Relaxed point defects in SrGaCuZnS4 (Cc)

Each is one defect in a periodic cell, named by the atoms that it adds and removes. Nearby atoms may have rearranged, and its site needn't be the most stable one. Unless it was free, the lattice is the bulk crystal's, which may come from another functional.

P in place of one S atom (Cu6Ga6PS23Sr6Zn6, charge +1), loosely relaxed in r2SCAN:
48
Lattice="0 10.5342 0 -9.4484 5.2671 -0.0862 -6.2579 0 10.2259" pbc="T T T"
Ga -5.674 3.717 -0.048
S -4.703 5.843 -0.042
Ga -2.487 8.949 0
P -4.753 9.181 0.198
Cu -2.433 2.239 1.288
Cu -8.662 12.723 1.264
Cu -5.633 7.364 1.354
S -4.661 2.663 1.706
S -7.84 7.922 1.709
S -1.441 7.879 1.754
Sr -9.308 5.261 2.428
Sr -2.901 5.239 2.498
Sr -6.161 10.559 2.566
S -10.998 7.886 3.272
S -4.689 7.904 3.345
S -7.85 13.192 3.325
Zn -5.615 3.046 3.8
Zn -8.794 8.305 3.818
Zn -2.431 8.284 3.828
S -10.968 4.716 5.041
S -7.875 6.444 5.031
Ga -11.941 6.787 5.035
S -11.015 11.71 5.007
S -4.722 1.196 5.076
S -4.668 4.731 5.079
Ga -5.66 6.795 5.112
S -7.825 9.99 5.094
Ga -8.793 12.067 5.08
Cu -5.56 3.049 6.407
Cu -8.698 8.306 6.414
Cu -11.849 13.578 6.372
S -7.798 2.628 6.819
S -10.939 7.906 6.766
S -4.642 7.891 6.844
Sr -12.465 10.538 7.454
Sr -9.239 5.281 7.559
Sr -6.104 10.538 7.615
S -14.118 7.871 8.379
S -10.973 13.148 8.427
S -7.79 7.87 8.453
Zn -8.736 2.24 8.916
Zn -5.575 7.5 8.95
Zn -11.858 7.631 8.871
Ga -15.052 8.992 10.122
S -14.05 11.061 10.131
S -14.141 14.607 10.131
S -7.83 4.083 10.176
S -7.823 11.062 10.196

P in place of one S atom (Cu6Ga6PS23Sr6Zn6, charge +3, atomic moments summing to 1.5 μB), relaxed in r2SCAN:
48
Lattice="0 10.5342 0 -9.4484 5.2671 -0.0862 -6.2579 0 10.2259" pbc="T T T"
Ga -5.673 3.78 0.011
S -1.633 4.057 -0.008
S -4.755 5.875 0.03
Ga -2.486 8.957 0.02
S -1.555 11.057 0.032
S -7.903 14.575 -0.009
Cu -2.443 2.192 1.309
Cu -8.687 12.685 1.307
Cu -5.628 7.588 1.351
S -4.608 2.848 1.791
S -1.492 7.893 1.788
P -7.804 8.159 1.752
Sr -5.615 10.698 2.345
Sr -9.344 5.224 2.444
Sr -2.821 5.225 2.555
S -8.254 9.794 3.004
S -11.124 7.697 3.325
S -7.788 13.289 3.337
S -4.712 7.945 3.388
Zn -5.563 3.115 3.901
Zn -2.479 8.248 3.881
Zn -9.061 8.053 4.142
S -4.837 1.133 5.126
S -10.931 4.629 5.103
Ga -12.054 6.64 5.101
S -10.902 11.644 5.061
Ga -8.947 12.642 5.104
S -4.606 4.781 5.182
S -7.84 6.438 5.162
Ga -5.603 6.84 5.164
Cu -11.847 13.508 6.407
Cu -5.541 3.108 6.451
Cu -8.881 7.867 6.601
S -11.063 7.843 6.793
S -7.752 2.531 6.903
S -4.621 7.974 6.864
Sr -12.378 10.544 7.594
Sr -9.316 5.146 7.741
Sr -6.023 10.562 7.758
S -14.148 7.912 8.411
S -7.752 7.963 8.469
S -10.995 13.161 8.496
Zn -11.945 7.474 8.904
Zn -5.54 7.494 8.927
Zn -8.802 2.163 8.978
Ga -15.116 9.092 10.088
S -10.971 9.303 10.126
S -14.055 11.121 10.134

P in place of one S atom (Cu6Ga6PS23Sr6Zn6, atomic moments summing to 0.6 μB), loosely relaxed in r2SCAN:
48
Lattice="0 10.5342 0 -9.4484 5.2671 -0.0862 -6.2579 0 10.2259" pbc="T T T"
Ga -8.807 9.002 -0.071
Ga -5.648 3.751 -0.044
Ga -2.531 8.992 -0.016
S -7.822 11.071 -0.048
S -1.535 11.088 -0.013
Cu -2.432 2.244 1.295
Cu -5.588 7.498 1.275
Cu -8.749 12.765 1.254
S -4.66 2.677 1.723
S -7.821 7.906 1.68
S -1.52 7.947 1.785
Sr -9.269 5.249 2.412
Sr -2.963 5.285 2.489
Sr -6.111 10.53 2.457
S -10.996 7.923 3.278
S -4.701 7.909 3.34
S -7.848 13.159 3.311
Zn -5.63 3.038 3.824
Zn -8.767 8.282 3.784
Zn -2.479 8.301 3.865
S -10.968 4.735 5.036
S -7.862 6.429 5.005
Ga -11.945 6.81 5.03
S -11.014 11.702 5.028
S -4.718 1.175 5.057
S -4.66 4.728 5.096
Ga -5.633 6.803 5.1
S -7.826 9.967 5.073
Ga -8.793 12.052 5.068
Cu -5.557 3.045 6.417
Cu -11.856 13.574 6.361
Cu -8.649 8.297 6.472
S -7.789 2.596 6.819
S -10.954 7.889 6.784
S -4.631 7.873 6.864
Sr -9.283 5.214 7.512
Sr -12.404 10.544 7.556
Sr -6.04 10.556 7.601
S -14.117 7.905 8.39
P -7.809 7.914 8.449
S -10.967 13.162 8.424
Zn -8.743 2.218 8.914
Zn -11.891 7.52 8.901
Zn -5.63 7.454 8.973
S -14.129 14.603 10.126
S -7.844 4.081 10.165
S -10.921 5.824 10.166
S -11.016 9.364 10.177

P in place of one S atom (Cu6Ga6PS23Sr6Zn6, charge +2, atomic moments summing to 0.7 μB), relaxed in r2SCAN:
48
Lattice="0 10.5342 0 -9.4484 5.2671 -0.0862 -6.2579 0 10.2259" pbc="T T T"
S -7.886 14.629 -0.051
Ga -5.672 3.794 0.018
S -4.729 5.879 0.049
Ga -2.487 8.965 0.022
S -1.555 11.061 0.028
Cu -2.457 2.195 1.311
Cu -5.686 7.59 1.341
Cu -8.697 12.715 1.286
S -4.625 2.828 1.794
S -1.484 7.905 1.786
P -7.838 8.147 1.755
Sr -5.669 10.68 2.331
Sr -9.326 5.227 2.423
Sr -2.8 5.22 2.535
S -8.306 9.806 3.033
S -11.123 7.682 3.325
S -7.792 13.29 3.325
S -4.685 7.933 3.374
Zn -5.575 3.112 3.905
Zn -2.472 8.251 3.882
Zn -9.049 8.036 4.141
S -4.838 1.122 5.121
S -10.925 4.628 5.11
Ga -12.054 6.632 5.098
Ga -5.589 6.847 5.148
S -10.9 11.64 5.063
Ga -8.94 12.634 5.09
S -4.597 4.781 5.172
S -7.826 6.421 5.172
Cu -5.529 3.103 6.449
Cu -11.832 13.495 6.417
Cu -8.882 7.856 6.601
S -11.064 7.829 6.8
S -7.746 2.528 6.893
S -4.617 7.968 6.867
Sr -12.408 10.533 7.612
Sr -9.312 5.148 7.754
Sr -6.003 10.575 7.772
S -14.136 7.922 8.412
S -7.75 7.974 8.468
S -10.995 13.16 8.505
Zn -11.947 7.465 8.926
Zn -5.536 7.501 8.948
Zn -8.797 2.179 8.987
Ga -15.109 9.077 10.129
S -10.968 9.306 10.126
S -14.047 11.119 10.129
S -7.889 4.075 10.188

P in place of one S atom (Cu16Ga16PS63Sr16Zn16, charge -1), relaxed in r2SCAN:
128
Lattice="0.0411 10.5342 10.2834 -0.0411 10.5342 -10.2834 -12.5569 0 10.1685" pbc="T T T"
S -4.775 11.707 -5.215
Ga -2.547 12.073 -5.159
S -1.569 9.99 -5.15
Cu -2.472 8.307 -3.832
S -4.707 7.885 -3.425
S -1.561 13.15 -3.386
Sr -6.164 10.547 -2.683
Sr -2.998 15.807 -2.653
Sr -2.993 5.279 -2.631
S -1.576 7.898 -1.773
S -4.723 13.157 -1.802
Zn -5.653 7.508 -1.317
Zn -2.502 12.774 -1.285
S -1.603 4.108 -0.068
Ga -8.812 9.022 -0.077
S -11.039 9.364 -0.131
S -4.738 9.361 -0.074
S -7.802 11.079 -0.093
Ga -5.659 14.285 -0.056
S -4.694 5.816 -0.04
Ga -2.513 9.003 -0.014
S -1.535 11.083 -0.007
S -1.587 14.631 -0.043
S -4.667 16.36 -0.049
Cu -2.428 2.255 1.333
Cu -5.595 7.503 1.283
Cu -8.77 12.742 1.261
Cu -2.445 12.769 1.309
S -4.685 2.643 1.718
S -7.831 7.919 1.681
S -1.528 7.919 1.745
P -10.948 13.077 1.664
S -4.677 13.197 1.713
S -1.541 18.444 1.737
Sr -9.282 5.264 2.428
Sr -12.431 10.553 2.425
Sr -9.357 15.72 2.406
Sr -2.961 5.245 2.482
Sr -6.141 10.543 2.46
Sr -2.984 15.796 2.488
S -10.997 7.912 3.279
S -4.705 7.918 3.345
S -7.821 13.158 3.317
S -4.707 18.444 3.345
S -1.563 2.667 3.406
S -1.555 13.182 3.371
Zn -11.852 13.578 3.693
Zn -5.633 3.028 3.824
Zn -8.774 8.293 3.795
Zn -5.618 13.558 3.835
Zn -2.479 8.294 3.855
Zn -2.477 18.832 3.851
S -10.957 4.725 5.024
S -7.869 6.434 5.038
Ga -11.938 6.803 5.031
S -7.868 16.964 5.04
S -4.665 4.719 5.102
S -1.571 6.446 5.103
Ga -5.645 6.795 5.095
S -7.799 9.978 5.069
S -1.504 9.985 5.131
S -11.008 11.696 5.075
S -4.708 11.702 5.078
Ga -8.793 12.058 5.068
Ga -2.487 12.06 5.13
S -10.968 15.264 5.108
S -4.652 15.255 5.105
S -1.566 16.978 5.098
Ga -5.648 17.325 5.101
Cu -11.887 13.555 6.347
Cu -5.588 3.038 6.424
Cu -8.721 8.301 6.392
Cu -5.566 13.571 6.43
Cu -8.72 18.83 6.39
Cu -2.423 8.307 6.456
S -7.82 2.601 6.841
S -10.961 7.893 6.789
S -7.803 13.147 6.833
S -10.963 18.453 6.799
S -4.662 7.885 6.857
S -1.512 13.155 6.882
Sr -12.41 10.546 7.545
Sr -9.291 5.259 7.603
Sr -6.116 10.545 7.603
Sr -9.266 15.808 7.575
S -10.998 2.655 8.398
S -10.987 13.158 8.43
S -7.837 7.89 8.455
S -1.535 7.89 8.518
S -4.686 13.148 8.493
S -7.836 18.419 8.458
Zn -11.905 7.506 8.901
Zn -8.761 12.778 8.936
Zn -11.9 18.056 8.906
Zn -8.807 2.247 8.974
Zn -5.611 7.512 8.968
Zn -2.454 12.789 9.007
S -10.972 5.822 10.147
S -7.825 4.104 10.165
Ga -8.773 8.999 10.217
S -10.994 9.373 10.151
S -4.706 9.368 10.211
S -7.796 11.082 10.21
Ga -11.918 14.272 10.18
Ga -5.624 14.267 10.246
S -7.85 14.627 10.188
S -10.946 16.352 10.181
Ga -11.916 3.678 10.279
Ga -2.477 9.017 10.267
S -1.507 11.088 10.276
Cu -11.845 7.493 11.501
Cu -8.702 12.763 11.538
Cu -11.856 18.042 11.504
Cu -5.555 7.5 11.563
S -10.939 13.182 11.94
S -7.793 7.901 11.966
Sr -12.386 10.517 12.688
Sr -6.105 10.523 12.745
S -10.97 7.906 13.573
S -7.818 13.183 13.601
Zn -11.887 13.558 14.048
Zn -8.742 8.272 14.072
Ga -11.896 6.792 15.342
S -7.776 9.977 15.344
S -10.974 11.699 15.28
Ga -8.75 12.06 15.359
Cu -11.832 13.577 16.627
Sr -12.352 10.578 17.857
